Relaxed structures: C2/m SrBi2O4(100) on I4/mcm SrS2(112)

2 cells of SrBi2O4(100) on 1 of SrS2(112), with [001] along [11-1]; the film is strained by −0.5% and −4.5% in the plane and +1.8% along its normal. The learned potential PET-MAD placed the film on the substrate, for up to three pairs of terminations. DFT then relaxed up to 6 Å on each side of the interface, with the rest of the substrate held and the rest of the film rigid, and the same atoms of each slab alone.

The interface (16 Bi, 32 O, 28 S and 22 Sr atoms), relaxed in r2SCAN+rVV10:
98
Lattice="5.7617 0 0 0 8.6307 0 0 0 51.2" pbc="T T F"
S 4.644 6.473 6.885
S 3.701 1.102 7.608
S 3.706 3.219 7.608
Sr 0.785 4.351 7.702
Sr 0.781 8.599 7.703
S 3.04 6.478 8.249
S 1.259 2.158 9.781
Sr 3.385 0.006 10.465
Sr 3.382 4.313 10.464
S 0.512 5.419 10.488
S 0.517 7.526 10.488
S 5.45 2.159 11.194
S 3.808 6.473 12.642
Sr 0.14 0 13.338
S 3.021 1.106 13.338
S 3.021 3.209 13.338
Sr 0.14 4.315 13.338
S 2.234 6.473 14.035
S 0.576 2.158 15.501
Sr 2.67 0 16.198
Sr 2.67 4.315 16.198
S 5.551 5.422 16.198
S 5.551 7.524 16.198
S 4.763 2.158 16.894
S 3.106 6.473 18.36
Sr 5.199 0 19.057
S 2.319 1.106 19.057
S 2.319 3.209 19.057
Sr 5.199 4.315 19.057
S 1.531 6.473 19.754
S 5.648 2.154 21.228
Sr 1.984 4.315 21.9
S 4.856 5.413 21.93
S 4.857 7.528 21.929
Sr 1.984 8.626 21.902
S 4.084 2.156 22.647
S 2.41 6.466 24.106
S 1.576 1.103 24.684
S 1.584 3.203 24.68
Sr 4.534 4.312 24.8
Sr 4.528 8.624 24.799
S 0.742 6.47 25.39
O 4.254 4.317 27.448
O 4.253 8.62 27.447
Bi 2.029 4.34 27.697
Bi 2.029 8.595 27.698
O 2.725 2.153 28.1
Bi 4.854 2.151 28.143
O 2.75 6.468 28.193
Bi 4.877 6.466 28.215
O 1.419 0.002 29.673
O 1.419 4.303 29.673
O 4.757 2.15 30.17
O 4.765 6.465 30.25
Sr 2.359 2.152 30.791
Sr 2.365 6.468 30.823
Sr 5.46 4.304 31.486
Sr 5.46 8.624 31.486
O 3.056 0.005 32.053
O 3.056 4.307 32.054
O 0.619 2.143 32.638
O 0.619 6.459 32.638
Bi 2.925 0.009 34.062
Bi 2.925 4.324 34.062
O 3.596 2.161 34.273
O 5.077 4.308 34.259
O 3.596 6.476 34.273
O 5.077 8.623 34.259
Bi 5.709 2.145 34.567
Bi 5.709 6.46 34.567
Bi 2.694 2.154 37.482
Bi 2.694 6.47 37.482
O 4.806 2.142 37.781
O 3.334 4.31 37.792
O 4.806 6.458 37.781
O 3.334 8.626 37.792
Bi 5.484 4.288 37.984
Bi 5.484 8.604 37.984
O 2.027 2.156 39.41
O 2.027 6.471 39.41
O 5.372 4.294 40.003
O 5.372 8.61 40.003
Sr 2.963 4.305 40.573
Sr 2.963 8.62 40.573
Sr 0.283 2.143 41.216
Sr 0.283 6.459 41.216
O 3.636 2.145 41.762
O 3.636 6.461 41.762
O 1.251 4.302 42.412
O 1.251 8.617 42.412
Bi 3.505 2.142 43.774
Bi 3.505 6.457 43.774
O 4.183 4.301 43.925
O 4.183 8.616 43.925
O 5.66 2.143 43.967
O 5.66 6.458 43.967
Bi 0.514 4.301 44.306
Bi 0.514 8.617 44.306

The strained slab of C2/m SrBi2O4(100) alone (16 Bi, 32 O and 8 Sr atoms), relaxed in r2SCAN+rVV10:
56
Lattice="5.7617 0 0 0 8.6307 0 0 0 30.24" pbc="T T F"
Bi 2.163 4.308 6.823
Bi 2.163 8.623 6.823
O 2.76 2.15 7.19
O 4.242 4.308 7.233
O 2.76 6.465 7.19
O 4.243 8.623 7.232
Bi 4.923 2.15 7.393
Bi 4.923 6.465 7.393
O 1.383 4.308 8.7
O 1.383 8.624 8.7
O 4.777 2.15 9.398
O 4.777 6.465 9.398
Sr 2.365 2.152 9.918
Sr 2.365 6.468 9.918
Sr 5.443 4.306 10.576
Sr 5.443 8.622 10.576
O 3.035 4.313 11.14
O 3.035 8.629 11.14
O 0.624 2.144 11.734
O 0.624 6.459 11.734
Bi 2.931 0.009 13.158
Bi 2.931 4.324 13.158
O 3.601 2.161 13.369
O 5.083 4.309 13.355
O 3.601 6.477 13.369
O 5.083 8.624 13.355
Bi 5.715 2.145 13.663
Bi 5.715 6.461 13.663
Bi 2.699 2.155 16.578
Bi 2.699 6.47 16.578
O 4.812 2.143 16.877
O 3.339 4.311 16.887
O 4.812 6.458 16.877
O 3.339 8.626 16.887
Bi 5.49 4.289 17.08
Bi 5.49 8.604 17.08
O 2.032 2.156 18.506
O 2.032 6.471 18.506
O 5.377 4.295 19.098
O 5.377 8.61 19.098
Sr 2.968 4.305 19.669
Sr 2.968 8.621 19.669
Sr 0.288 2.144 20.312
Sr 0.288 6.459 20.312
O 3.642 2.146 20.857
O 3.642 6.461 20.857
O 1.256 4.302 21.508
O 1.256 8.618 21.508
Bi 3.511 2.142 22.87
Bi 3.511 6.457 22.87
O 4.189 4.301 23.021
O 4.189 8.617 23.021
O 5.666 2.144 23.063
O 5.666 6.459 23.063
Bi 0.519 4.302 23.402
Bi 0.519 8.617 23.402
